Relaxed structures from a DFT study of an O vacancy near the interface of amorphous SiO2 on amorphous InGaZnO4 (model 2)

They can include metastable forms and reference structures, such as a clean host or a free molecule. Learned potentials proposed many of the starting structures, and made any amorphous part.

A reaction's end (Ga20H2In20O149SSi35Zn20), relaxed in r2SCAN:
247
Lattice="11 0 0 0 11 0 0 0 26.7144" pbc="T T T"
In 10.951 9.046 0.048
Zn 9.001 1.19 0.25
O 6.978 1.55 0.171
In 8.431 5.885 0.153
O 3.489 9.056 0.169
Zn 10.703 3.55 0.627
O 7.197 4.068 0.641
O 6.699 6.982 0.758
O 6.753 9.564 0.91
Zn 5.884 0.279 1.007
O 9.704 10.554 0.984
Ga 2.505 10.525 1.098
Zn 2.633 7.566 1.248
O 9.672 7.793 1.256
O 3.929 6.224 1.641
Zn 2.342 2.534 1.73
O 4.195 0.08 1.766
O 9.522 2.433 1.805
O 1.38 9.186 1.795
O 1.017 4.069 2.016
O 9.092 5.339 2.128
O 1.589 0.846 2.154
In 8.436 9.236 2.264
Zn 10.534 0.725 2.445
Zn 10.671 6.593 2.377
In 7.873 3.445 2.626
In 5.694 6.624 2.564
O 3.53 3.325 2.941
O 1.466 6.841 2.919
In 2.804 5.231 3.145
O 6.564 1.983 3.335
Ga 4.532 10.271 3.421
O 7.436 7.641 3.45
O 8.896 10.82 3.529
Ga 1.578 8.601 3.617
O 6.733 5.07 3.655
O 3.488 8.768 3.657
O 6.324 10.182 3.749
In 0.022 3.608 3.777
Ga 8.462 5.996 3.854
Zn 4.79 2.398 4.021
O 0.126 1.64 4.239
Zn 1.885 0.836 4.264
O 4.416 6.257 4.342
Ga 7.317 0.665 4.43
O 9.122 4.078 4.416
O 10.036 6.776 4.415
O 3.829 0.625 4.464
O 0.866 10.023 4.588
Zn 10.046 0.1 5.13
O 1.501 4.64 5.064
Zn 6.828 8.665 5.107
Ga 5.67 5.152 5.336
Ga 3.674 7.711 5.374
O 1.748 7.784 5.507
O 8.603 1.356 5.63
O 4.511 3.65 5.585
O 4.977 8.986 5.943
Ga 2.716 3.618 6.126
In 0.201 6.31 6.1
O 6.601 6.726 6.131
O 8.255 9.554 6.086
O 6.154 0.948 6.193
O 2.311 1.802 6.239
In 9.012 3.25 6.426
O 6.988 4.205 6.39
Ga 1.035 9.463 6.424
In 4.289 0.043 6.462
O 3.932 6.584 6.873
O 10.926 10.945 6.911
O 9.506 5.309 7.064
Zn 6.129 2.657 7.246
O 2.633 9.918 7.198
Zn 7.848 0.362 7.263
Ga 7.706 5.777 7.297
Ga 0.861 1.444 7.375
O 10.857 2.979 7.447
O 10.813 8.286 7.393
Zn 5.451 7.694 7.49
Ga 8.989 8.796 7.553
O 2.741 4.084 7.912
O 8.018 2.226 8.113
O 1.035 6.05 8.129
Ga 2.959 5.952 8.27
O 8.146 7.376 8.379
O 4.397 0.612 8.523
Zn 0.174 4.39 8.739
O 8.33 10.088 8.763
Zn 3.318 2.464 8.853
O 1.659 1.349 9.041
O 5.362 3.022 8.981
O 7.271 5.119 9.028
O 5.34 8.742 9.027
Ga 0.64 7.777 9.141
In 3.452 9.749 9.113
O 2.567 7.728 9.323
O 4.412 5.911 9.5
Ga 8.597 2.644 9.782
Ga 5.681 4.624 9.823
Ga 8.734 6.099 9.787
O 0.52 9.547 9.935
Zn 9.814 10.476 9.969
O 9.505 4.307 10.123
O 9.924 1.414 10.194
O 10.328 7.038 10.195
In 6.999 8.851 10.258
In 5.233 1.259 10.391
Ga 0.673 1.887 10.467
O 1.024 3.7 10.723
O 3.659 2.57 10.866
Ga 3.784 7.098 10.862
O 3.491 10.649 11.004
O 7.332 2.09 11.06
O 7.866 6.999 11.176
O 6.1 10.565 11.286
O 8.714 9.635 11.48
Ga 2.742 3.916 11.593
O 5.839 4.712 11.672
O 2.838 5.708 11.662
In 1.558 10.046 11.678
Zn 10.577 4.554 11.812
O 5.335 7.842 11.773
O 2.74 8.277 11.971
O 0.948 1.023 12.059
In 9.623 7.833 12.225
In 7.683 0.339 12.363
Zn 6.743 3.308 12.566
Zn 1.514 6.867 12.654
In 4.394 9.604 12.658
O 10.761 6.16 12.767
In 6.572 6.362 12.752
O 0.28 8.954 13.161
O 2.46 3.63 13.402
O 6.232 1.731 13.473
O 10.303 3.179 13.453
O 8.018 4.534 13.513
In 1.091 1.992 13.815
O 8.145 7.395 13.835
O 2.424 10.3 13.779
O 8.932 0.5 13.911
H 2.386 6.823 14.031
O 5.561 10.376 14.167
Si 9.135 3.796 14.388
O 5.136 6.227 14.38
Si 1.127 9.595 14.431
In 3.054 5.258 14.561
Si 5.619 0.886 14.721
O 0.187 10.828 15.016
O 4.147 1.444 15.168
Si 9.55 10.764 15.173
Si 8.103 7.951 15.349
O 9.04 9.25 15.404
O 8.461 2.915 15.545
O 1.358 8.517 15.602
O 1.696 2.497 15.664
S 10.567 5.047 15.682
Si 5.244 7.188 15.709
O 6.546 8.13 15.737
O 3.954 8.152 15.793
O 6.598 1.083 16.026
Si 3.234 2.376 16.101
O 4.017 3.878 16.122
H 0.165 3.961 16.234
O 2.388 6.12 16.387
Si 2.504 7.717 16.442
O 9.178 0.58 16.52
Si 8.011 1.689 16.527
O 8.655 6.945 16.503
O 5.264 6.146 16.958
Si 4.764 4.678 17.386
Si 9.447 5.886 17.384
O 3.153 1.899 17.625
O 6.073 3.856 17.814
O 2.456 8.318 17.938
O 7.989 2.24 18.049
O 8.51 4.828 18.114
O 10.499 6.524 18.402
O 0.77 0.783 18.468
Si 7.473 3.665 18.593
O 3.775 4.694 18.639
Si 2.046 1.784 18.786
O 1.403 3.207 19.24
O 9.978 9.776 19.41
Si 2.662 8.092 19.51
Si 10.9 0.11 19.673
O 3.773 6.995 19.868
O 2.965 1.154 19.952
Si 10.928 6.671 19.98
Si 3.871 5.411 20.088
O 1.262 7.552 20.114
O 7.359 3.721 20.197
O 3.178 9.464 20.17
O 9.9 1.195 20.372
O 0.139 5.162 20.55
Si 1.291 4.01 20.653
O 9.776 7.519 20.744
O 5.298 5.187 20.751
Si 9.33 9.076 20.772
O 1.012 10.711 20.799
Si 2.616 10.832 20.804
O 2.683 4.776 20.974
O 7.717 9.153 21.027
Si 6.496 4.367 21.422
Si 9.359 0.713 21.837
O 1.033 2.889 21.791
O 7.738 0.646 21.921
O 9.824 10.118 21.959
O 3.216 0.108 22.247
O 5.848 3.174 22.301
O 7.334 5.397 22.312
O 5.591 10.022 22.317
Si 7.194 10.125 22.255
O 9.99 1.685 22.951
Si 0.457 2.341 23.197
Si 4.454 10.77 23.196
O 9.621 5.082 23.423
O 8.682 7.474 23.363
Si 8.23 5.919 23.561
O 7.786 9.826 23.741
O 5.134 1.099 23.808
Si 5.377 2.69 23.751
O 1.321 1.254 24.044
O 3.957 3.371 24.216
O 0.491 3.561 24.233
O 0.93 6.074 24.279
Si 8.808 8.729 24.388
O 3.836 9.905 24.39
Si 10.773 4.962 24.521
O 6.522 3.079 24.833
O 3.22 7.349 24.827
O 10.274 9.18 24.814
O 7.578 5.707 24.991
Si 2.04 6.401 25.409
Si 3.977 8.667 25.401
O 5.562 8.363 25.459
Si 1.171 1.293 25.67
Si 3.441 3.543 25.742
O 8.127 8.28 25.811
O 2.709 4.97 25.919
O 10.234 4.957 26.069
O 10.758 1.874 26.206
O 2.365 2.37 26.261
O 1.495 10.826 26.258
Si 6.366 3.032 26.448
O 1.275 7.179 26.598
Si 6.706 8.325 26.566
O 4.739 3.221 26.704

A reaction's end (Ga20H2In20O149SSi35Zn20), relaxed in r2SCAN:
247
Lattice="11 0 0 0 11 0 0 0 26.7144" pbc="T T T"
O 6.986 1.464 0.142
In 8.37 5.808 0.099
In 0.001 9.029 0.106
Zn 9.022 1.164 0.234
O 3.527 9.07 0.175
O 7.239 3.964 0.532
Zn 10.699 3.544 0.617
O 6.664 6.923 0.746
O 6.788 9.512 0.936
O 9.738 10.55 0.989
Zn 5.924 0.229 1.067
Ga 2.543 10.537 1.116
Zn 2.672 7.576 1.266
O 9.727 7.812 1.323
Zn 2.335 2.554 1.721
O 3.941 6.225 1.681
O 4.224 0.065 1.806
O 9.528 2.416 1.786
O 1.439 9.19 1.822
O 1 4.077 2.016
O 9.053 5.326 2.091
O 1.61 0.856 2.161
In 8.478 9.223 2.281
Zn 10.547 0.725 2.448
Zn 10.684 6.541 2.373
In 7.87 3.426 2.58
In 5.695 6.643 2.598
O 3.53 3.324 2.941
O 1.47 6.831 2.932
In 2.81 5.231 3.177
O 6.574 1.96 3.311
O 7.447 7.621 3.452
Ga 4.546 10.24 3.458
O 8.914 10.819 3.53
O 6.725 5.044 3.632
Ga 1.607 8.578 3.64
O 3.517 8.733 3.691
O 6.346 10.17 3.748
In 0.03 3.592 3.786
Ga 8.463 5.968 3.838
Zn 4.794 2.371 3.994
O 0.133 1.623 4.245
Zn 1.895 0.819 4.267
Ga 7.332 0.656 4.426
O 9.115 4.057 4.392
O 4.413 6.235 4.404
O 10.043 6.721 4.42
O 3.841 0.606 4.48
O 0.891 10.001 4.61
Zn 10.057 0.072 5.143
O 1.518 4.621 5.057
Zn 6.862 8.66 5.104
Ga 5.699 5.114 5.319
Ga 3.694 7.692 5.441
O 1.771 7.756 5.529
O 8.612 1.337 5.631
O 4.539 3.613 5.573
O 5.011 8.983 5.95
Ga 2.737 3.587 6.104
In 0.22 6.306 6.109
O 6.631 6.705 6.104
O 8.3 9.544 6.066
O 6.163 0.935 6.197
O 2.329 1.771 6.244
In 9.017 3.234 6.404
O 7.01 4.196 6.389
Ga 1.06 9.455 6.449
In 4.288 0.042 6.486
O 10.951 10.941 6.924
O 3.961 6.633 7.002
O 9.521 5.288 7.106
Zn 6.129 2.652 7.24
O 2.669 9.853 7.228
Zn 7.85 0.369 7.267
Ga 7.706 5.762 7.306
Ga 0.865 1.456 7.384
O 10.874 2.998 7.395
O 10.845 8.284 7.417
Zn 5.551 7.707 7.469
Ga 9.027 8.805 7.545
O 2.767 4.074 7.868
O 8.021 2.246 8.103
O 1.051 6.066 8.151
Ga 2.949 5.911 8.325
O 8.182 7.375 8.345
O 4.412 0.565 8.549
Zn 0.039 4.451 8.678
O 8.358 10.1 8.746
Zn 3.323 2.464 8.832
O 1.653 1.39 9.049
O 5.363 3.01 8.966
O 5.399 8.68 9.039
O 7.157 5.209 9.051
In 3.525 9.665 9.129
Ga 0.652 7.775 9.193
O 2.566 7.709 9.514
Ga 8.582 2.663 9.781
O 4.129 5.697 9.772
Ga 8.711 6.121 9.777
Ga 5.616 4.588 9.88
O 0.511 9.533 9.989
Zn 9.847 10.536 9.954
O 9.943 1.47 10.141
O 9.479 4.342 10.104
O 10.336 7.01 10.215
In 7.047 8.891 10.246
In 5.23 1.26 10.406
Ga 0.679 1.963 10.476
O 3.651 2.578 10.82
O 1.039 3.792 10.757
O 7.314 2.084 11.037
O 3.515 10.564 11.013
Ga 3.708 7.045 11.076
O 7.888 7.074 11.14
O 6.102 10.546 11.297
O 8.758 9.689 11.453
Ga 2.731 3.891 11.607
O 5.788 4.673 11.722
In 1.587 10.082 11.691
O 5.309 7.792 11.829
Zn 10.551 4.622 11.87
O 0.914 1.053 12.04
O 2.965 5.668 12.2
In 9.677 7.9 12.195
O 2.73 8.244 12.235
In 7.681 0.358 12.348
Zn 6.825 3.295 12.603
In 6.695 6.332 12.702
In 4.443 9.602 12.696
O 10.792 6.246 12.847
Zn 1.485 7.009 13.077
O 8.023 4.649 13.32
O 0.325 9.012 13.263
O 6.16 1.709 13.425
O 10.286 3.348 13.45
O 2.582 3.406 13.392
O 2.455 10.475 13.741
O 8.954 0.56 13.847
In 0.937 2.062 13.821
O 8.161 7.584 13.763
In 3.53 5.045 14.191
O 5.576 10.361 14.229
Si 9.148 4.125 14.444
O 5.329 6.175 14.396
Si 1.168 9.817 14.432
Si 5.626 0.893 14.732
O 0.185 0.008 14.976
O 2.218 6.448 15.092
Si 9.547 10.89 15.148
O 4.184 1.468 15.238
O 8.277 3.013 15.332
Si 8.25 8.001 15.312
O 9.052 9.384 15.441
O 1.664 2.399 15.67
H 0.543 5.409 15.695
Si 5.373 7.159 15.715
O 4.107 8.171 15.653
O 1.508 8.881 15.7
O 6.724 7.994 15.88
O 6.626 1.098 16.01
Si 2.581 7.738 16.04
Si 3.182 2.359 16.103
O 3.893 3.935 16.123
O 9.061 6.986 16.28
Si 8.01 1.842 16.408
O 9.219 0.772 16.454
S 10.898 4.53 16.494
O 5.138 6.14 16.952
Si 4.665 4.672 17.406
Si 9.44 5.907 17.375
H 0.922 4.71 17.478
O 2.515 7.517 17.633
O 3.147 1.97 17.663
O 8.028 2.413 17.93
O 5.918 3.808 17.872
O 8.217 5.048 17.942
O 0.747 0.833 18.474
Si 7.401 3.763 18.518
O 3.647 4.805 18.631
O 10.247 6.589 18.567
Si 2.042 1.802 18.82
Si 2.648 7.945 19.191
O 1.437 3.223 19.32
O 3.028 9.494 19.435
O 9.905 9.804 19.43
Si 10.879 0.11 19.655
O 3.781 7.069 19.92
O 1.266 7.554 19.907
O 2.941 1.11 19.98
Si 10.918 6.699 20.034
O 7.396 3.777 20.131
Si 3.877 5.476 20.1
O 9.951 1.218 20.419
Si 2.61 10.628 20.531
O 0.193 5.198 20.597
O 5.348 5.242 20.644
Si 1.342 4.047 20.718
O 1.014 10.558 20.683
O 9.928 7.592 20.941
Si 9.396 9.111 20.852
O 2.738 4.815 21.032
O 7.794 9.138 21.131
Si 6.53 4.422 21.354
O 1.088 2.928 21.849
Si 9.401 0.749 21.885
O 7.781 0.646 21.998
O 9.894 10.173 22.017
O 3.263 10.465 21.965
O 5.837 3.271 22.242
O 7.395 5.438 22.232
O 5.703 9.918 22.425
Si 7.286 10.11 22.357
O 10.023 1.738 22.989
Si 4.413 10.639 23.062
Si 0.498 2.369 23.238
O 4.841 1.149 23.401
O 9.654 5.078 23.422
O 8.694 7.458 23.41
Si 8.246 5.897 23.534
Si 5.29 2.673 23.623
O 7.893 9.842 23.843
O 1.372 1.263 24.048
O 3.943 3.416 24.19
O 0.534 3.581 24.284
O 0.954 6.093 24.297
O 3.86 9.959 24.405
Si 10.797 4.982 24.535
Si 8.861 8.682 24.457
O 6.457 2.848 24.744
O 3.243 7.383 24.825
O 7.536 5.611 24.925
O 10.332 9.102 24.877
Si 2.075 6.422 25.416
Si 4.004 8.701 25.4
O 5.593 8.392 25.456
Si 1.206 1.294 25.679
Si 3.46 3.559 25.729
O 2.753 4.995 25.928
O 8.155 8.18 25.854
O 10.231 4.976 26.073
O 10.781 1.864 26.196
O 2.381 2.393 26.264
O 1.539 10.834 26.272
Si 6.37 2.925 26.368
O 1.319 7.181 26.621
Si 6.717 8.286 26.583
O 4.764 3.2 26.665

A reaction's end (Ga20H2In20O149SSi35Zn20), relaxed in r2SCAN:
247
Lattice="11 0 0 0 11 0 0 0 26.7144" pbc="T T T"
O 4.72 3.175 0.001
In 8.37 5.773 0.082
In 10.969 9.025 0.06
Zn 8.993 1.157 0.235
O 6.958 1.45 0.161
O 3.505 9.039 0.155
Zn 10.707 3.51 0.616
O 7.208 3.951 0.551
O 6.675 6.896 0.74
O 6.787 9.476 0.896
Zn 5.875 0.157 0.966
O 9.72 10.543 0.981
Ga 2.523 10.506 1.105
Zn 2.648 7.555 1.248
O 9.715 7.813 1.301
Zn 2.328 2.537 1.742
O 3.945 6.231 1.691
O 4.211 0.041 1.782
O 9.522 2.402 1.788
O 1.425 9.166 1.819
O 1.004 4.071 2.011
O 9.064 5.33 2.083
O 1.605 0.831 2.159
Zn 10.699 6.559 2.341
In 8.474 9.233 2.263
Zn 10.549 0.722 2.441
In 7.886 3.441 2.586
In 5.707 6.659 2.594
O 1.476 6.827 2.946
O 3.492 3.307 3
In 2.827 5.239 3.187
O 6.598 2.003 3.358
O 7.457 7.643 3.449
Ga 4.565 10.254 3.445
O 8.937 10.815 3.537
O 6.747 5.07 3.638
Ga 1.627 8.586 3.638
O 3.538 8.746 3.698
O 6.368 10.188 3.737
In 0.058 3.61 3.795
Ga 8.486 5.992 3.825
Zn 4.817 2.392 4.013
O 0.161 1.64 4.246
Zn 1.92 0.83 4.252
Ga 7.358 0.671 4.423
O 9.144 4.08 4.393
O 4.434 6.252 4.417
O 10.059 6.751 4.414
O 3.865 0.617 4.471
O 0.922 10.015 4.614
Zn 10.089 0.095 5.14
O 1.54 4.65 5.07
Zn 6.891 8.687 5.104
Ga 5.738 5.146 5.326
Ga 3.726 7.718 5.448
O 1.801 7.78 5.538
O 8.638 1.351 5.632
O 4.582 3.642 5.594
O 5.04 9.015 5.956
Ga 2.773 3.621 6.106
In 0.25 6.345 6.098
O 6.662 6.738 6.115
O 8.304 9.58 6.103
O 6.186 0.963 6.203
O 2.375 1.803 6.241
In 9.042 3.252 6.394
O 7.054 4.235 6.398
In 4.312 0.074 6.484
Ga 1.095 9.484 6.455
O 10.985 10.97 6.919
O 3.995 6.686 7.028
O 9.569 5.316 7.102
Zn 6.156 2.689 7.229
O 2.701 9.886 7.247
Zn 7.872 0.39 7.273
Ga 7.754 5.801 7.308
Ga 0.903 1.484 7.368
O 10.907 3.022 7.374
O 10.875 8.321 7.425
Zn 5.591 7.755 7.48
Ga 9.061 8.847 7.572
O 2.808 4.115 7.87
O 8.05 2.271 8.101
O 1.094 6.116 8.16
Ga 2.988 5.947 8.345
O 8.216 7.408 8.35
O 4.464 0.61 8.555
Zn 0.049 4.504 8.621
Zn 3.369 2.503 8.824
O 8.387 10.13 8.788
O 1.709 1.419 9.023
O 5.418 3.075 8.966
O 7.208 5.254 9.057
O 5.44 8.721 9.059
In 3.57 9.714 9.145
Ga 0.68 7.814 9.205
O 2.597 7.763 9.562
Ga 8.633 2.699 9.768
O 4.166 5.744 9.802
Ga 8.737 6.176 9.796
Ga 5.667 4.653 9.887
O 0.518 9.564 10.008
Zn 9.859 10.579 10.015
O 9.999 1.514 10.104
O 9.53 4.384 10.079
O 10.353 7.058 10.216
In 7.07 8.947 10.287
In 5.304 1.335 10.389
Ga 0.734 2.003 10.439
O 1.125 3.826 10.715
O 3.716 2.626 10.806
O 7.376 2.14 11.043
O 3.544 10.598 11.034
Ga 3.742 7.11 11.116
O 7.924 7.127 11.18
O 6.129 10.625 11.309
O 8.763 9.738 11.529
Ga 2.805 3.952 11.584
O 5.902 4.771 11.726
In 1.619 10.088 11.694
Zn 10.676 4.709 11.768
O 5.359 7.877 11.86
O 0.956 1.064 11.979
O 3.009 5.714 12.208
In 9.699 7.94 12.248
O 2.784 8.307 12.304
In 7.667 0.411 12.422
Zn 6.932 3.394 12.567
In 4.475 9.683 12.738
O 10.86 6.295 12.781
In 6.746 6.418 12.768
Zn 1.528 7.06 13.166
O 10.447 3.309 13.313
O 8.226 4.696 13.299
O 0.347 9.06 13.274
O 6.179 1.888 13.434
O 2.694 3.414 13.353
O 9.017 0.822 13.809
In 1.127 2.006 13.767
O 2.412 10.608 13.771
O 8.277 7.48 13.898
In 3.537 5.075 14.216
O 5.652 10.541 14.201
Si 9.323 3.996 14.274
O 5.34 6.214 14.395
Si 1.147 9.885 14.457
Si 5.644 1.073 14.738
O 0.162 0.077 14.987
O 2.285 6.54 15.029
Si 9.519 0.054 15.108
O 4.17 1.561 15.23
O 8.898 9.587 15.198
O 8.488 3.076 15.295
Si 8.222 8.144 15.385
O 1.653 2.514 15.645
S 10.603 5.166 15.62
O 4.099 8.272 15.6
Si 5.346 7.236 15.694
O 1.503 8.943 15.709
O 6.646 8.143 15.781
O 6.636 1.358 16.01
Si 2.591 7.8 16.023
Si 3.166 2.442 16.12
O 3.883 4.004 16.146
H 0.134 4.055 16.18
H 8.056 5.403 16.236
Si 8.061 2.011 16.434
O 9.18 0.847 16.47
O 8.981 7.507 16.652
O 5.095 6.236 16.942
Si 9.023 5.974 17.257
Si 4.66 4.76 17.424
O 3.108 1.972 17.648
O 2.571 7.531 17.6
O 8.128 2.703 17.888
O 5.925 3.902 17.853
O 10.36 6.185 18.251
O 0.704 0.809 18.422
O 8.084 5.347 18.496
Si 7.359 3.917 18.633
O 3.63 4.843 18.638
Si 1.986 1.786 18.791
Si 2.545 7.911 19.176
O 1.377 3.204 19.27
O 9.839 9.793 19.299
O 2.944 9.453 19.448
Si 10.82 0.076 19.588
O 1.098 7.506 19.728
Si 10.79 6.551 19.756
O 2.881 1.081 19.945
O 3.625 7.048 20.001
Si 3.792 5.459 20.141
O 7.207 3.606 20.208
O 9.888 1.162 20.376
Si 2.536 10.61 20.516
O 0.119 5.16 20.558
O 9.708 7.466 20.566
O 0.939 10.541 20.644
Si 1.25 4.006 20.678
O 5.261 5.247 20.71
Si 9.281 9.018 20.661
O 2.661 4.737 21.029
O 7.684 9.087 21.003
Si 6.414 4.365 21.4
Si 9.368 0.628 21.828
O 0.999 2.867 21.803
O 9.807 10.023 21.882
O 7.747 0.57 21.955
O 3.183 10.493 21.962
O 5.695 3.236 22.292
O 7.329 5.358 22.256
Si 7.223 10.037 22.265
O 5.633 9.898 22.355
O 10.024 1.561 22.967
Si 4.357 10.596 23.041
Si 0.462 2.279 23.2
O 9.613 4.982 23.411
O 8.726 7.376 23.357
O 4.8 1.08 23.482
Si 8.224 5.832 23.515
Si 5.21 2.619 23.673
O 7.827 9.73 23.748
O 1.368 1.214 24.046
O 3.864 3.357 24.241
O 0.484 3.492 24.252
O 0.922 6.015 24.302
Si 8.84 8.626 24.383
O 3.811 9.856 24.357
Si 10.764 4.898 24.512
O 6.39 2.832 24.776
O 3.217 7.297 24.849
O 10.292 9.099 24.829
O 7.524 5.586 24.922
Si 2.025 6.362 25.432
O 5.567 8.336 25.448
Si 3.976 8.633 25.384
Si 1.173 1.253 25.671
Si 3.408 3.516 25.777
O 8.141 8.137 25.797
O 2.688 4.943 25.987
O 10.211 4.909 26.059
O 10.753 1.827 26.194
O 2.342 2.338 26.3
O 1.498 10.789 26.27
Si 6.327 2.911 26.398
Si 6.717 8.241 26.548
O 1.272 7.153 26.621

A reaction's end (Ga20H2In20O149SSi35Zn20), relaxed in r2SCAN:
247
Lattice="11 0 0 0 11 0 0 0 26.7144" pbc="T T T"
O 6.977 1.438 0.115
In 8.365 5.767 0.059
In 10.992 9.049 0.09
Zn 9.02 1.171 0.225
O 3.526 9.065 0.169
O 7.252 3.93 0.496
Zn 10.711 3.539 0.611
O 6.688 6.895 0.741
O 6.79 9.48 0.914
Zn 5.894 0.175 0.973
O 9.735 10.566 0.995
Ga 2.546 10.537 1.117
Zn 2.656 7.57 1.242
O 9.74 7.842 1.33
Zn 2.347 2.57 1.706
O 3.947 6.246 1.685
O 4.232 0.067 1.798
O 9.528 2.422 1.781
O 1.441 9.192 1.819
O 1.006 4.089 2.011
O 9.054 5.338 2.075
O 1.623 0.87 2.159
In 8.481 9.246 2.278
Zn 10.555 0.744 2.445
Zn 10.694 6.558 2.356
In 7.878 3.444 2.57
In 5.706 6.667 2.594
O 3.531 3.339 2.942
O 1.478 6.842 2.939
In 2.828 5.251 3.185
O 6.593 2.006 3.353
O 7.455 7.645 3.456
Ga 4.56 10.271 3.463
O 8.928 10.837 3.542
O 6.737 5.068 3.635
Ga 1.619 8.597 3.639
O 3.527 8.765 3.704
In 0.046 3.618 3.79
Ga 8.475 5.988 3.826
O 6.36 10.196 3.757
Zn 4.805 2.404 4.003
O 0.15 1.648 4.247
Zn 1.909 0.843 4.261
Ga 7.351 0.679 4.431
O 9.129 4.074 4.394
O 4.428 6.264 4.409
O 10.056 6.729 4.422
O 3.851 0.637 4.486
O 0.906 10.025 4.616
O 1.532 4.644 5.072
Zn 6.873 8.686 5.113
Zn 10.079 0.102 5.151
Ga 5.716 5.143 5.326
Ga 3.71 7.724 5.446
O 1.783 7.786 5.537
O 4.55 3.648 5.58
O 8.623 1.349 5.652
O 5.022 9.019 5.962
Ga 2.755 3.621 6.13
In 0.242 6.334 6.109
O 6.64 6.73 6.121
O 8.307 9.567 6.086
O 6.17 0.968 6.229
O 2.349 1.804 6.278
In 9.019 3.252 6.406
O 7.023 4.222 6.407
In 4.291 0.088 6.504
Ga 1.078 9.489 6.458
O 10.975 10.978 6.936
O 3.968 6.671 7.012
O 9.537 5.31 7.125
O 2.681 9.89 7.25
Zn 7.854 0.39 7.285
Zn 6.143 2.683 7.275
Ga 7.716 5.79 7.324
Ga 0.879 1.494 7.414
O 10.874 3.028 7.409
O 10.863 8.32 7.432
Zn 5.556 7.744 7.481
Ga 9.041 8.831 7.562
O 2.807 4.114 7.892
O 8.033 2.276 8.132
O 1.056 6.086 8.162
Ga 2.965 5.954 8.348
O 8.197 7.399 8.355
O 4.408 0.621 8.575
Zn 10.951 4.523 8.65
O 8.373 10.124 8.767
Zn 3.333 2.513 8.875
O 5.391 3.047 9.012
O 5.419 8.732 9.046
O 1.649 1.46 9.094
O 7.191 5.226 9.07
In 3.541 9.703 9.15
Ga 0.666 7.812 9.205
O 2.575 7.733 9.507
Ga 8.577 2.704 9.816
O 4.183 5.756 9.781
Ga 8.721 6.162 9.806
Ga 5.651 4.628 9.925
O 0.514 9.572 10.022
Zn 9.848 10.579 9.983
O 9.941 1.51 10.166
O 9.489 4.379 10.171
O 10.344 7.057 10.224
In 7.055 8.939 10.271
In 5.249 1.318 10.433
Ga 0.666 2.011 10.52
O 3.672 2.641 10.867
O 1.005 3.807 10.923
O 3.52 10.613 11.027
O 7.342 2.147 11.109
Ga 3.728 7.065 11.099
O 7.901 7.123 11.156
O 6.117 10.607 11.302
O 8.762 9.744 11.487
Ga 2.715 3.898 11.7
In 1.595 10.132 11.714
O 5.901 4.718 11.755
O 5.328 7.838 11.843
Zn 10.543 4.672 12.003
O 0.883 1.101 12.095
O 3.019 5.676 12.229
In 9.696 7.963 12.209
O 2.741 8.276 12.208
In 7.668 0.386 12.424
Zn 6.915 3.364 12.699
In 6.724 6.403 12.745
In 4.445 9.632 12.706
O 10.801 6.328 12.877
Zn 1.51 7.067 13.129
O 0.371 9.043 13.306
O 6.209 1.778 13.499
O 2.554 3.446 13.489
O 8.047 4.742 13.533
O 2.497 10.506 13.736
O 9.043 0.68 13.836
O 10.359 3.602 13.832
O 8.165 7.672 13.751
In 0.887 2.098 13.881
In 3.571 5.077 14.236
O 5.66 10.395 14.175
O 5.382 6.177 14.424
Si 1.217 9.863 14.462
Si 9.069 4.214 14.74
Si 5.666 0.902 14.763
O 0.212 0.038 14.99
O 2.338 6.607 14.987
Si 9.573 10.96 15.15
O 4.218 1.442 15.264
Si 8.316 8.038 15.317
O 8.225 2.977 15.407
H 0.83 4.447 15.42
O 9.009 9.482 15.398
O 1.671 2.256 15.718
O 4.241 8.235 15.655
O 1.621 8.981 15.747
Si 5.441 7.143 15.759
O 6.817 7.925 15.947
Si 2.702 7.826 16.019
O 6.653 1.021 16.058
Si 3.193 2.308 16.132
O 3.854 3.907 16.136
O 9.253 7.086 16.203
O 9.261 0.81 16.485
Si 7.997 1.812 16.495
S 0.804 4.987 16.647
Si 9.382 5.607 16.869
O 5.109 6.103 16.954
H 0.487 3.817 17.229
Si 4.597 4.653 17.436
O 7.997 5.011 17.57
O 2.68 7.512 17.587
O 3.167 1.911 17.691
O 5.792 3.724 17.924
O 7.969 2.401 17.999
Si 7.331 3.819 18.434
O 10.075 6.011 18.357
O 0.742 0.732 18.452
O 3.57 4.827 18.645
Si 2.031 1.705 18.817
Si 2.498 7.869 19.153
O 1.394 3.123 19.281
O 9.848 9.741 19.337
O 0.987 7.473 19.509
O 2.907 9.398 19.47
Si 10.837 0.022 19.617
Si 10.724 6.487 19.739
O 2.902 1.014 19.994
O 7.394 3.971 20.045
O 3.474 6.991 20.081
Si 3.761 5.417 20.154
O 9.909 1.122 20.389
O 0.184 5.134 20.541
O 9.721 7.42 20.624
Si 2.534 10.544 20.56
Si 1.273 3.942 20.684
O 5.258 5.285 20.669
Si 9.291 8.975 20.706
O 0.938 10.492 20.695
O 7.694 9.041 21.039
O 2.703 4.613 21.064
Si 6.506 4.498 21.306
Si 9.37 0.602 21.84
O 0.968 2.813 21.794
O 7.748 0.546 21.936
O 9.806 9.997 21.917
O 3.183 10.404 22.003
O 5.884 3.294 22.195
O 7.355 5.511 22.206
Si 7.231 10.018 22.28
O 5.643 9.871 22.366
O 10.002 1.544 22.986
Si 4.389 10.626 23.032
Si 0.44 2.267 23.207
O 4.838 1.15 23.294
O 9.616 5.012 23.39
O 8.799 7.426 23.387
Si 8.249 5.896 23.498
Si 5.305 2.666 23.555
O 7.827 9.752 23.775
O 1.367 1.219 24.041
O 3.96 3.403 24.148
O 0.477 3.509 24.224
O 0.933 6.038 24.278
Si 8.863 8.674 24.418
O 3.907 9.989 24.429
Si 10.773 4.922 24.491
O 6.457 2.81 24.703
O 3.197 7.408 24.797
O 7.524 5.624 24.887
O 10.301 9.178 24.869
Si 2.053 6.41 25.387
Si 3.998 8.698 25.39
O 5.576 8.334 25.46
Si 1.21 1.286 25.668
Si 3.47 3.553 25.683
O 8.158 8.155 25.818
O 2.768 4.994 25.887
O 10.219 4.931 26.038
O 10.791 1.856 26.202
O 2.386 2.395 26.235
Si 6.371 2.9 26.327
O 1.541 10.83 26.277
O 4.77 3.195 26.629
O 1.298 7.164 26.601
Si 6.727 8.249 26.56
